Relaxed structures from a DFT study of CpH adsorbed on bare NiSi(010), in the setting Pnma, whose b is the shortest axis

They can include metastable forms and reference structures, such as a clean host or a free molecule. Learned potentials proposed many of the starting structures, and made any amorphous part.

A slab (C5H6Ni40Si40), relaxed in r2SCAN+rVV10 with the first 32 atoms held:
91
Lattice="10.1792 0 0 0 11.0949 0 0 0 28" pbc="T T F"
Si 4.181 0.468 5
Si 9.271 0.468 5
Si 1.636 2.305 5
Si 6.726 2.305 5
Ni 5.048 3.819 5
Ni 10.138 3.819 5
Ni 2.503 4.502 5
Ni 7.593 4.502 5
Si 4.181 6.016 5
Si 9.271 6.016 5
Si 1.636 7.853 5
Si 6.726 7.853 5
Ni 5.048 9.367 5
Ni 10.138 9.367 5
Ni 2.503 10.049 5
Ni 7.593 10.049 5
Ni 2.586 1.046 6.674
Ni 7.676 1.046 6.674
Ni 0.041 1.728 6.674
Ni 5.131 1.728 6.674
Si 3.453 3.242 6.674
Si 8.543 3.242 6.674
Si 0.908 5.079 6.674
Si 5.998 5.079 6.674
Ni 2.586 6.593 6.674
Ni 7.676 6.593 6.674
Ni 0.041 7.276 6.674
Ni 5.131 7.276 6.674
Si 3.453 8.79 6.674
Si 8.543 8.79 6.674
Si 0.908 10.627 6.674
Si 5.998 10.627 6.674
Si 4.187 5.87 8.206
Si 9.264 5.862 8.21
Si 1.627 8.006 8.213
Si 6.729 8.008 8.206
Ni 2.477 4.422 8.345
Ni 7.577 10.133 8.347
Si 9.261 0.548 8.393
Si 4.182 0.561 8.427
Si 1.628 2.232 8.397
Si 6.715 2.212 8.413
Ni 5.035 3.731 8.37
Ni 10.117 3.737 8.375
Ni 7.562 4.407 8.376
Ni 5.022 9.456 8.356
Ni 10.098 9.463 8.383
Ni 2.49 10.137 8.367
Ni 2.592 6.61 9.658
Ni 7.669 6.623 9.673
Ni 0.015 7.264 9.655
Ni 5.138 7.26 9.666
Si 0.886 5.169 9.917
Si 5.976 5.152 9.92
Si 3.429 8.71 9.915
Si 8.473 8.757 9.975
Si 3.511 3.302 10.144
Ni 2.553 1.096 10.193
Ni 7.683 1.067 10.171
Ni 0.024 1.71 10.156
Si 8.509 3.256 10.179
Si 6.078 10.55 10.158
Si 0.927 10.588 10.156
Ni 5.118 1.668 10.255
Ni 7.537 4.844 11.499
Ni 2.494 4.904 11.497
Ni 5.009 8.98 11.504
Ni 10.115 8.994 11.466
Si 4.128 0.046 11.573
Si 1.601 2.747 11.573
Ni 5.014 4.111 11.584
Ni 10.053 4.133 11.557
Si 4.311 6.345 11.607
Si 9.319 6.353 11.572
Si 1.703 7.493 11.579
Si 6.821 7.539 11.597
Ni 2.429 9.719 11.585
Si 9.3 0.138 11.688
Ni 7.527 9.798 11.729
Si 6.685 2.551 11.783
H 9.085 2.757 13.366
C 9.211 0.562 13.548
C 7.099 1.761 13.518
C 6.878 0.287 13.697
C 8.058 10.702 13.787
C 8.597 1.923 13.887
H 5.903 10.946 13.868
H 10.131 0.323 14.082
H 8.174 9.672 14.108
H 6.448 2.321 14.198
H 8.691 2.114 14.962

A slab (C5H6Ni40Si40), relaxed in r2SCAN+rVV10 with the first 32 atoms held:
91
Lattice="10.1792 0 0 0 11.0949 0 0 0 28" pbc="T T F"
Si 4.181 0.468 5
Si 9.271 0.468 5
Si 1.636 2.305 5
Si 6.726 2.305 5
Ni 5.048 3.819 5
Ni 10.138 3.819 5
Ni 2.503 4.502 5
Ni 7.593 4.502 5
Si 4.181 6.016 5
Si 9.271 6.016 5
Si 1.636 7.853 5
Si 6.726 7.853 5
Ni 5.048 9.367 5
Ni 10.138 9.367 5
Ni 2.503 10.049 5
Ni 7.593 10.049 5
Ni 2.586 1.046 6.674
Ni 7.676 1.046 6.674
Ni 0.041 1.728 6.674
Ni 5.131 1.728 6.674
Si 3.453 3.242 6.674
Si 8.543 3.242 6.674
Si 0.908 5.079 6.674
Si 5.998 5.079 6.674
Ni 2.586 6.593 6.674
Ni 7.676 6.593 6.674
Ni 0.041 7.276 6.674
Ni 5.131 7.276 6.674
Si 3.453 8.79 6.674
Si 8.543 8.79 6.674
Si 0.908 10.627 6.674
Si 5.998 10.627 6.674
Ni 7.577 4.475 8.331
Si 4.175 5.939 8.28
Si 9.268 5.949 8.27
Si 1.635 7.937 8.268
Si 6.713 7.924 8.286
Ni 2.491 10.095 8.333
Ni 7.588 10.096 8.338
Si 4.173 0.506 8.362
Si 9.286 0.512 8.39
Si 1.632 2.25 8.385
Si 6.722 2.286 8.354
Ni 5.032 3.78 8.354
Ni 10.134 3.771 8.352
Ni 2.485 4.449 8.373
Ni 5.018 9.412 8.382
Ni 10.125 9.413 8.351
Ni 2.568 6.616 9.841
Ni 0.039 7.274 9.839
Ni 7.684 6.608 9.855
Ni 5.102 7.257 9.853
Si 0.877 5.132 9.951
Si 5.996 5.127 9.966
Si 3.377 8.784 10.015
Si 8.522 8.752 9.954
Ni 2.614 1.051 10.115
Ni 7.668 1.084 10.077
Ni 5.136 1.722 10.073
Si 3.435 3.214 10.104
Si 8.581 3.263 10.059
Si 0.984 10.585 10.11
Si 6.023 10.646 10.059
Ni 0.053 1.688 10.161
Ni 5.039 9.212 11.417
Ni 4.998 3.957 11.537
Ni 10.101 3.968 11.546
Ni 2.431 4.633 11.48
Ni 7.599 4.679 11.511
Ni 10.083 9.201 11.516
Si 9.234 0.232 11.588
Si 6.739 2.576 11.589
Si 4.181 6.086 11.579
Si 9.355 6.143 11.646
Si 1.652 7.742 11.61
Si 6.76 7.745 11.598
Ni 7.534 9.905 11.556
Si 4.253 0.263 11.671
Si 1.603 2.433 11.758
Ni 2.453 9.929 11.754
C 4.152 0.626 13.538
C 1.955 1.635 13.491
H 3.848 2.808 13.468
C 1.847 0.135 13.622
C 3.09 10.652 13.738
C 3.418 1.908 13.928
H 0.916 10.732 13.857
H 5.092 0.448 14.059
H 3.294 9.654 14.105
H 1.234 2.124 14.154
H 3.46 2.046 15.015

A slab (C5H6Ni40Si40), relaxed in r2SCAN+rVV10 with the first 32 atoms held:
91
Lattice="10.1792 0 0 0 11.0949 0 0 0 28" pbc="T T F"
Si 4.181 0.468 5
Si 9.271 0.468 5
Si 1.636 2.305 5
Si 6.726 2.305 5
Ni 5.048 3.819 5
Ni 10.138 3.819 5
Ni 2.503 4.502 5
Ni 7.593 4.502 5
Si 4.181 6.016 5
Si 9.271 6.016 5
Si 1.636 7.853 5
Si 6.726 7.853 5
Ni 5.048 9.367 5
Ni 10.138 9.367 5
Ni 2.503 10.049 5
Ni 7.593 10.049 5
Ni 2.586 1.046 6.674
Ni 7.676 1.046 6.674
Ni 0.041 1.728 6.674
Ni 5.131 1.728 6.674
Si 3.453 3.242 6.674
Si 8.543 3.242 6.674
Si 0.908 5.079 6.674
Si 5.998 5.079 6.674
Ni 2.586 6.593 6.674
Ni 7.676 6.593 6.674
Ni 0.041 7.276 6.674
Ni 5.131 7.276 6.674
Si 3.453 8.79 6.674
Si 8.543 8.79 6.674
Si 0.908 10.627 6.674
Si 5.998 10.627 6.674
Si 9.27 0.471 8.338
Si 6.723 2.291 8.339
Ni 5.035 3.789 8.328
Ni 10.131 3.78 8.341
Si 4.183 5.947 8.283
Si 9.257 5.962 8.303
Si 1.625 7.906 8.281
Si 6.723 7.911 8.293
Ni 10.126 9.386 8.339
Ni 2.497 10.088 8.348
Si 4.168 0.499 8.355
Si 1.663 2.275 8.385
Ni 2.493 4.466 8.355
Ni 7.562 4.467 8.386
Ni 5.031 9.406 8.366
Ni 7.578 10.074 8.353
Ni 2.577 6.603 9.859
Ni 7.642 6.596 9.897
Ni 0.05 7.256 9.911
Ni 5.115 7.261 9.866
Ni 7.67 1.049 10.027
Ni 0.034 1.699 10.032
Ni 5.147 1.729 10.028
Si 0.883 5.115 9.962
Si 5.911 5.086 10.042
Si 8.548 8.737 9.979
Si 3.428 8.751 9.964
Si 8.542 3.205 10.057
Si 3.543 3.294 10.11
Si 0.97 10.623 10.053
Si 5.978 10.657 10.082
Ni 2.627 1.091 10.153
Si 1.583 2.523 11.545
Ni 10.062 3.927 11.545
Ni 2.442 4.647 11.502
Ni 7.549 4.579 11.455
Ni 10.162 9.241 11.503
Ni 4.993 9.26 11.493
Ni 7.556 9.946 11.517
Si 9.291 0.236 11.553
Si 6.703 2.439 11.637
Si 4.16 6.144 11.616
Si 9.26 6.059 11.6
Si 1.743 7.799 11.645
Si 6.737 7.829 11.588
Ni 2.509 9.962 11.558
Si 4.241 0.363 11.768
Ni 4.991 3.976 11.819
C 4.859 1.349 13.328
C 6.382 1.667 13.366
C 4.287 2.744 13.471
H 3.221 2.922 13.536
H 7.005 0.813 13.626
C 5.233 3.626 13.959
H 4.571 0.752 14.21
H 7.413 3.439 14.189
C 6.488 2.87 14.315
H 4.991 4.592 14.386
H 6.423 2.564 15.371

A slab (C5H6Ni40Si40), relaxed in r2SCAN+rVV10 with the first 32 atoms held:
91
Lattice="10.1792 0 0 0 11.0949 0 0 0 28" pbc="T T F"
Si 4.181 0.468 5
Si 9.271 0.468 5
Si 1.636 2.305 5
Si 6.726 2.305 5
Ni 5.048 3.819 5
Ni 10.138 3.819 5
Ni 2.503 4.502 5
Ni 7.593 4.502 5
Si 4.181 6.016 5
Si 9.271 6.016 5
Si 1.636 7.853 5
Si 6.726 7.853 5
Ni 5.048 9.367 5
Ni 10.138 9.367 5
Ni 2.503 10.049 5
Ni 7.593 10.049 5
Ni 2.586 1.046 6.674
Ni 7.676 1.046 6.674
Ni 0.041 1.728 6.674
Ni 5.131 1.728 6.674
Si 3.453 3.242 6.674
Si 8.543 3.242 6.674
Si 0.908 5.079 6.674
Si 5.998 5.079 6.674
Ni 2.586 6.593 6.674
Ni 7.676 6.593 6.674
Ni 0.041 7.276 6.674
Ni 5.131 7.276 6.674
Si 3.453 8.79 6.674
Si 8.543 8.79 6.674
Si 0.908 10.627 6.674
Si 5.998 10.627 6.674
Si 4.185 5.836 8.189
Si 9.257 5.85 8.194
Si 1.628 8.029 8.18
Si 6.729 8.022 8.2
Si 4.164 0.555 8.4
Si 9.271 0.582 8.446
Si 1.626 2.197 8.428
Si 6.717 2.206 8.409
Ni 5.029 3.722 8.373
Ni 10.125 3.721 8.363
Ni 2.47 4.395 8.365
Ni 7.553 4.394 8.384
Ni 5.019 9.469 8.373
Ni 10.101 9.472 8.352
Ni 2.482 10.146 8.365
Ni 7.578 10.151 8.381
Ni 2.585 6.621 9.587
Ni 7.657 6.604 9.64
Ni 5.133 7.245 9.622
Ni 0.034 7.261 9.616
Si 0.879 5.168 9.89
Si 3.434 8.702 9.896
Si 8.514 8.71 9.911
Si 5.929 5.141 9.969
Ni 2.578 1.09 10.232
Ni 7.648 1.084 10.226
Ni 5.094 1.694 10.163
Si 3.435 3.292 10.175
Si 8.658 3.305 10.165
Si 0.957 10.569 10.161
Si 5.986 10.584 10.197
Ni 0.047 1.669 10.307
Si 6.68 2.795 11.465
Ni 7.599 4.912 11.474
Ni 2.443 4.972 11.47
Ni 4.995 8.941 11.498
Ni 10.12 8.936 11.491
Si 9.242 0.029 11.645
Ni 10.113 4.193 11.607
Si 4.248 6.415 11.569
Si 9.38 6.414 11.588
Si 1.732 7.443 11.572
Si 6.814 7.496 11.576
Ni 2.447 9.679 11.57
Ni 7.522 9.72 11.582
Si 4.143 0.111 11.735
Ni 4.911 4.123 11.678
Si 1.643 2.691 11.79
H 2.002 0.11 13.426
C 4.133 0.785 13.556
C 2.241 2.309 13.597
C 4.578 2.187 13.818
C 3.532 3.042 13.843
C 2.629 0.856 13.936
H 4.684 0.052 14.149
H 5.601 2.454 14.052
H 3.582 4.097 14.087
H 1.429 2.68 14.231
H 2.52 0.691 15.014

A slab (C5H6Ni40Si40), relaxed in rev-vdW-DF2 with the first 32 atoms held:
91
Lattice="10.2708 0 0 0 11.1947 0 0 0 28.252" pbc="T T F"
Si 4.219 0.472 5.045
Si 9.354 0.472 5.045
Si 1.651 2.326 5.045
Si 6.787 2.326 5.045
Ni 5.093 3.853 5.045
Ni 10.229 3.853 5.045
Ni 2.526 4.543 5.045
Ni 7.661 4.543 5.045
Si 4.219 6.07 5.045
Si 9.354 6.07 5.045
Si 1.651 7.924 5.045
Si 6.787 7.924 5.045
Ni 5.093 9.451 5.045
Ni 10.229 9.451 5.045
Ni 2.526 10.139 5.045
Ni 7.661 10.139 5.045
Ni 2.609 1.055 6.734
Ni 7.745 1.055 6.734
Ni 0.041 1.744 6.734
Ni 5.177 1.744 6.734
Si 3.484 3.271 6.734
Si 8.62 3.271 6.734
Si 0.916 5.125 6.734
Si 6.052 5.125 6.734
Ni 2.609 6.652 6.734
Ni 7.745 6.652 6.734
Ni 0.041 7.341 6.734
Ni 5.177 7.341 6.734
Si 3.484 8.869 6.734
Si 8.62 8.869 6.734
Si 0.916 10.723 6.734
Si 6.052 10.723 6.734
Si 4.226 0.505 8.449
Si 9.331 0.5 8.425
Si 1.633 2.319 8.411
Si 6.771 2.278 8.449
Ni 5.087 3.817 8.419
Ni 10.209 3.829 8.419
Ni 2.508 4.523 8.399
Ni 7.642 4.497 8.445
Si 4.201 6.025 8.358
Si 9.333 6.017 8.371
Si 1.621 7.974 8.374
Si 6.771 7.985 8.358
Ni 5.08 9.49 8.422
Ni 2.518 10.175 8.401
Ni 7.645 10.172 8.403
Ni 10.196 9.488 8.452
Si 6.023 5.173 10.041
Ni 2.61 6.674 9.98
Ni 7.719 6.678 9.971
Ni 0.007 7.319 9.987
Ni 5.163 7.338 9.966
Si 3.47 8.846 10.046
Ni 2.605 1.091 10.116
Ni 0.051 1.736 10.128
Si 3.519 3.281 10.122
Si 0.925 5.163 10.056
Si 8.55 8.869 10.109
Si 0.95 10.746 10.122
Ni 7.771 1.062 10.184
Ni 5.189 1.703 10.217
Si 8.615 3.238 10.166
Si 6.127 10.692 10.18
Ni 10.216 9.344 11.513
Ni 5.053 3.971 11.631
Ni 10.193 3.951 11.625
Ni 7.583 4.622 11.57
Ni 2.526 4.658 11.607
Ni 5.029 9.348 11.614
Ni 2.471 10.036 11.649
Si 4.168 0.3 11.708
Si 1.669 2.533 11.698
Si 9.338 6.075 11.684
Si 1.671 7.875 11.707
Si 6.771 7.87 11.711
Si 9.421 0.302 11.754
Si 6.742 2.424 11.843
Si 4.27 6.142 11.751
Ni 7.61 10.05 11.85
C 9.3 0.642 13.637
C 7.09 1.632 13.588
H 8.978 2.831 13.566
C 6.993 0.128 13.712
C 8.249 10.753 13.831
C 8.552 1.921 14.028
H 6.06 10.819 13.962
H 10.252 0.473 14.158
H 6.355 2.122 14.248
H 8.464 9.756 14.22
H 8.592 2.059 15.124

A slab (C5H6Ni40Si40), relaxed in vdW-DF2 with the first 32 atoms held:
91
Lattice="10.5823 0 0 0 11.5342 0 0 0 29.1088" pbc="T T F"
Si 4.347 0.486 5.198
Si 9.638 0.486 5.198
Si 1.701 2.396 5.198
Si 6.992 2.396 5.198
Ni 5.248 3.97 5.198
Ni 10.54 3.97 5.198
Ni 2.602 4.68 5.198
Ni 7.894 4.68 5.198
Si 4.347 6.254 5.198
Si 9.638 6.254 5.198
Si 1.701 8.164 5.198
Si 6.992 8.164 5.198
Ni 5.248 9.738 5.198
Ni 10.54 9.738 5.198
Ni 2.602 10.447 5.198
Ni 7.894 10.447 5.198
Ni 2.688 1.087 6.938
Ni 7.98 1.087 6.938
Ni 0.043 1.796 6.938
Ni 5.334 1.796 6.938
Si 3.59 3.37 6.938
Si 8.881 3.37 6.938
Si 0.944 5.28 6.938
Si 6.236 5.28 6.938
Ni 2.688 6.854 6.938
Ni 7.98 6.854 6.938
Ni 0.043 7.564 6.938
Ni 5.334 7.564 6.938
Si 3.59 9.138 6.938
Si 8.881 9.138 6.938
Si 0.944 11.048 6.938
Si 6.236 11.048 6.938
Si 1.667 2.412 8.64
Ni 2.603 4.642 8.649
Si 4.308 6.212 8.609
Si 9.604 6.204 8.625
Si 1.661 8.215 8.627
Si 6.958 8.219 8.612
Ni 2.615 10.446 8.643
Si 4.347 0.495 8.681
Si 9.594 0.489 8.66
Si 6.965 2.376 8.685
Ni 5.257 3.969 8.659
Ni 10.543 3.984 8.661
Ni 7.895 4.62 8.695
Ni 5.25 9.789 8.665
Ni 10.533 9.795 8.702
Ni 7.894 10.441 8.651
Si 6.206 5.358 10.326
Ni 2.663 6.912 10.318
Ni 7.93 6.899 10.292
Ni 5.288 7.531 10.287
Ni 10.578 7.516 10.321
Si 3.588 9.093 10.343
Ni 2.68 1.141 10.366
Ni 0.034 1.756 10.404
Si 3.636 3.32 10.395
Si 8.893 3.29 10.432
Si 0.972 5.35 10.353
Si 8.837 9.08 10.375
Si 0.981 11.124 10.408
Si 6.298 11.075 10.433
Ni 7.982 1.126 10.488
Ni 5.336 1.723 10.518
Ni 7.825 4.708 11.806
Ni 10.514 9.704 11.787
Ni 10.532 4.04 11.874
Ni 5.224 4.061 11.89
Ni 2.615 4.712 11.869
Ni 5.197 9.713 11.874
Ni 2.567 10.379 11.911
Si 1.711 2.58 12.021
Si 9.592 6.157 12
Si 1.675 8.236 12.029
Si 6.919 8.183 12.039
Ni 7.844 10.331 12.004
Si 4.282 0.328 12.08
Si 9.648 0.315 12.101
Si 4.363 6.21 12.074
Si 6.947 2.529 12.191
H 9.344 2.963 13.82
C 9.512 0.749 14.01
C 7.365 1.918 14.032
C 7.183 0.451 14.329
C 8.887 2.125 14.353
C 8.375 11.329 14.362
H 6.22 0.002 14.526
H 10.455 0.546 14.519
H 8.519 10.293 14.638
H 6.716 2.545 14.651
H 9.004 2.32 15.426
